Relaxed structures from a DFT study of gaseous SiMe2(NH2); name: amidodimethylsilicon

They can include metastable forms and fragments. An ion may have rearranged or come apart. Learned potentials proposed many of the starting structures.

The neutral form of SiMe2(NH2) (2 C, 8 H, 1 N and 1 Si atoms, doublet), relaxed in ωB97X-D3(BJ):
12
pbc="F F F"
Si -0.018 -0.556 -0.343
C 0.249 -0.745 1.509
H -0.418 -1.499 1.934
H 1.276 -1.048 1.724
H 0.054 0.209 2.012
C 1.06 0.811 -1.054
H 0.86 1.753 -0.532
H 0.867 0.96 -2.119
H 2.12 0.569 -0.938
N -1.672 -0.077 -0.576
H -2.406 -0.603 -0.125
H -1.972 0.227 -1.491

The cation of SiMe2(NH2) (2 C, 8 H, 1 N and 1 Si atoms, charge +1, singlet), relaxed in ωB97X-D3(BJ):
12
pbc="F F F"
Si -0.072 0.096 0.123
C -0.248 -1.717 0.218
H -0.863 -2.029 1.064
H -0.695 -2.092 -0.709
H 0.742 -2.176 0.308
C 0.844 0.944 -1.207
H 0.363 0.736 -2.169
H 1.863 0.548 -1.264
H 0.886 2.023 -1.056
N -0.779 1.014 1.297
H -0.731 2.024 1.325
H -1.308 0.63 2.069

The anion of SiMe2(NH2) (2 C, 8 H, 1 N and 1 Si atoms, charge -1, singlet), relaxed in ωB97X-D3(BJ):
12
pbc="F F F"
Si -0.897 0.095 -0.492
C -0.186 -1.619 0.084
H 0.606 -1.489 0.839
H -0.971 -2.244 0.523
H 0.245 -2.168 -0.765
C 0.831 0.873 -0.977
H 1.248 0.38 -1.865
H 1.563 0.77 -0.158
H 0.732 1.94 -1.211
N -1.156 0.813 1.164
H -0.31 0.988 1.701
H -1.705 1.661 1.157
